Relaxed structures: P63mc CdS(11-20) on P2/c ScTaO4(010)

1 cell of CdS(11-20) on 2 of ScTaO4(010), with [0001] along [101]; the film is strained by +4.1% and −3.0% in the plane and −0.3% along its normal. The learned potential PET-MAD placed the film on the substrate, for up to three pairs of terminations. DFT then relaxed up to 6 Å on each side of the interface, with the rest of the substrate held and the rest of the film rigid, and the same atoms of each slab alone.

The interface (18 Cd, 64 O, 18 S, 16 Sc and 16 Ta atoms), relaxed in r2SCAN+rVV10:
132
Lattice="-4.6735 5.1068 0 -4.9332 -5.1068 0 0 0 53.76" pbc="T T F"
O -3.641 -2.82 6.853
O -6.046 0.28 6.854
O -1.242 0.28 6.854
O -3.511 2.287 6.853
Sc -4.843 -1.269 7.463
Sc -4.713 3.837 7.463
Ta -7.182 1.281 7.941
Ta -2.379 1.281 7.941
O -6.194 -2.278 8.473
O -8.296 -0.264 8.478
O -3.493 -0.264 8.478
O -6.064 2.829 8.473
O -3.544 -2.838 9.625
O -6.137 0.292 9.627
O -1.334 0.292 9.627
O -3.414 2.269 9.625
Ta -7.237 -1.275 10.085
Ta -2.434 -1.275 10.085
Sc -4.9 -3.831 10.844
Sc -4.771 1.276 10.844
O -5.994 -2.083 11.241
O -8.484 -0.47 11.242
O -3.68 -0.47 11.242
O -5.865 3.024 11.241
O -3.746 -3.035 12.519
O -5.926 0.482 12.519
O -1.123 0.482 12.519
O -3.616 2.072 12.519
Sc -4.836 -1.277 12.874
Sc -4.706 3.83 12.874
Ta -7.173 1.277 13.699
Ta -2.369 1.277 13.699
O -6.214 -2.226 14.108
O -8.261 -0.328 14.108
O -3.458 -0.328 14.108
O -6.084 2.881 14.108
O -3.523 -2.881 15.305
O -6.149 0.328 15.305
O -1.346 0.328 15.305
O -3.393 2.226 15.305
Ta -7.238 -1.277 15.713
Ta -2.434 -1.277 15.713
Sc -4.901 -3.83 16.538
Sc -4.771 1.277 16.538
O -5.991 -2.072 16.893
O -8.484 -0.482 16.893
O -3.681 -0.482 16.893
O -5.861 3.035 16.893
O -3.746 -3.035 18.194
O -5.926 0.482 18.194
O -1.123 0.482 18.194
O -3.616 2.072 18.194
Sc -4.836 -1.277 18.55
Sc -4.706 3.83 18.55
Ta -7.173 1.277 19.374
Ta -2.369 1.277 19.374
O -6.214 -2.226 19.783
O -8.261 -0.328 19.783
O -3.458 -0.328 19.783
O -6.084 2.881 19.783
O -3.523 -2.881 20.98
O -6.149 0.328 20.98
O -1.346 0.328 20.98
O -3.393 2.226 20.98
Ta -7.238 -1.277 21.389
Ta -2.434 -1.277 21.389
Sc -4.901 -3.83 22.213
Sc -4.771 1.277 22.213
O -5.991 -2.072 22.569
O -8.484 -0.482 22.569
O -3.681 -0.482 22.569
O -5.861 3.035 22.569
O -3.74 -3.03 23.861
O -5.921 0.481 23.871
O -1.117 0.485 23.867
O -3.61 2.08 23.859
Sc -4.839 -1.28 24.231
Sc -4.71 3.827 24.215
Ta -7.171 1.28 25.034
Ta -2.361 1.291 25.033
O -8.262 -0.32 25.418
O -3.446 -0.316 25.417
O -6.08 2.871 25.447
O -6.219 -2.227 25.462
O -3.562 -2.868 26.644
O -6.157 0.331 26.687
O -1.332 0.347 26.679
O -3.448 2.232 26.653
Ta -7.317 -1.254 27.085
Ta -2.444 -1.254 27.061
Sc -4.895 -3.78 27.814
Sc -4.779 1.26 27.81
O -8.483 -0.371 28.188
O -3.626 -0.399 28.175
O -6.188 -2.162 28.293
O -5.999 2.941 28.272
S -4.283 -3.337 30.351
Cd -5.796 -1.357 30.405
S -4.974 0.988 30.415
Cd -6.693 2.802 30.449
S -7.403 -1.606 32.34
S -1.786 -0.732 32.368
Cd -9.072 0.287 32.363
Cd -3.446 1.177 32.393
S -4.258 -3.316 34.412
Cd -5.939 -1.394 34.404
S -4.947 0.951 34.424
Cd -6.636 2.861 34.414
S -7.394 -1.598 36.471
S -1.785 -0.765 36.47
Cd -9.11 0.317 36.47
Cd -3.482 1.168 36.471
S -4.252 -3.318 38.539
Cd -5.949 -1.386 38.54
S -4.928 0.956 38.54
Cd -6.643 2.87 38.539
S -7.394 -1.598 40.609
S -1.785 -0.765 40.608
Cd -9.11 0.317 40.609
Cd -3.482 1.168 40.609
Cd -5.904 -1.39 42.633
Cd -6.616 2.83 42.624
S -4.248 -3.343 42.688
S -4.888 0.946 42.705
S -7.358 -1.581 44.714
S -1.782 -0.824 44.713
Cd -9.119 0.306 44.807
Cd -3.417 1.182 44.808
Cd -5.425 -1.332 46.309
Cd -6.653 2.327 46.296
S -4.274 -3.414 46.894
S -4.738 0.945 46.926

The strained slab of P63mc CdS(11-20) alone (18 Cd and 18 S atoms), relaxed in r2SCAN+rVV10:
36
Lattice="-4.6735 5.1068 0 -4.9332 -5.1068 0 0 0 30.24" pbc="T T F"
S -4.743 0.943 6.734
S -4.28 -3.416 6.766
Cd -5.43 -1.334 7.351
Cd -6.659 2.324 7.363
S -7.363 -1.584 8.947
S -1.787 -0.827 8.946
Cd -9.124 0.303 8.852
Cd -3.422 1.179 8.852
S -4.252 -3.345 10.972
Cd -5.908 -1.393 11.027
S -4.892 0.943 10.956
Cd -6.62 2.828 11.034
S -1.788 -0.768 13.05
Cd -9.113 0.314 13.05
S -7.397 -1.601 13.051
Cd -3.485 1.165 13.05
S -4.255 -3.321 15.119
Cd -5.951 -1.389 15.12
S -4.931 0.953 15.12
Cd -6.646 2.867 15.119
S -7.397 -1.601 17.189
S -1.788 -0.768 17.188
Cd -9.113 0.314 17.188
Cd -3.485 1.165 17.189
Cd -5.907 -1.393 19.213
Cd -6.619 2.827 19.204
S -4.25 -3.346 19.267
S -4.891 0.943 19.285
S -7.361 -1.584 21.293
S -1.785 -0.827 21.293
Cd -9.122 0.303 21.386
Cd -3.419 1.179 21.388
Cd -5.428 -1.335 22.888
Cd -6.656 2.324 22.876
S -4.277 -3.417 23.474
S -4.741 0.942 23.506
